Relaxed surfaces of HfSnTe4 (Cmc21)

Miller indices refer to the conventional cell with roughly a = 4.0 Å, b = 16.4 Å, c = 11.4 Å. A slab's termination, or an adsorbate's site, needn't be the most stable one. Unless it was free, the lattice is the bulk crystal's, which may come from another functional.

A (010) slab (4 Hf, 4 Sn and 16 Te atoms), relaxed in r2SCAN+rVV10:
24
Lattice="4.0594 0 0 0 11.4488 0 0 0 30.8241" pbc="T T F"
Te 0 0.316 7.549
Te 0 9.357 8.841
Te 2.03 3.004 8.977
Hf 2.03 11.433 9.672
Sn 0 3.554 10.87
Te 2.03 6.505 10.94
Te 0 0.79 11.68
Sn 2.03 9.274 11.724
Hf 0 5.713 12.947
Te 0 8.712 13.608
Te 2.03 3.632 13.747
Te 2.03 6.011 15.099
Te 2.03 0.286 15.725
Te 2.03 9.356 17.077
Te 0 2.988 17.216
Hf 0 11.438 17.878
Sn 2.03 3.549 19.1
Te 0 6.514 19.144
Te 2.03 0.781 19.884
Sn 0 9.278 19.954
Hf 2.03 5.709 21.152
Te 2.03 8.728 21.848
Te 0 3.632 21.983
Te 0 6.041 23.275

A (010) slab (6 Hf, 6 Sn and 24 Te atoms), relaxed in r2SCAN+rVV10 with the first 14 atoms held:
36
Lattice="4.0594 0 0 0 11.4488 0 0 0 39.0438" pbc="T T F"
Te 2.03 6.017 15.104
Te 2.03 0.293 15.72
Te 2.03 9.357 17.074
Te 0 2.984 17.215
Hf 0 11.441 17.873
Sn 2.03 3.566 19.099
Te 0 6.509 19.156
Te 2.03 0.784 19.887
Sn 0 9.291 19.945
Hf 2.03 5.717 21.171
Te 2.03 8.709 21.829
Te 0 3.633 21.969
Te 0 6.017 23.324
Te 0 0.293 23.939
Te 0 0.325 7.552
Te 0 9.366 8.843
Te 2.03 3.014 8.979
Hf 2.03 11.442 9.676
Sn 0 3.563 10.873
Te 2.03 6.515 10.945
Te 0 0.798 11.686
Sn 2.03 9.285 11.73
Hf 0 5.721 12.951
Te 0 8.72 13.612
Te 2.03 3.639 13.752
Te 0 9.364 25.292
Te 2.03 2.995 25.432
Hf 2.03 11.445 26.093
Sn 0 3.56 27.314
Te 2.03 6.523 27.358
Te 0 0.79 28.099
Sn 2.03 9.287 28.171
Hf 0 5.718 29.367
Te 0 8.738 30.065
Te 2.03 3.641 30.201
Te 2.03 6.05 31.492
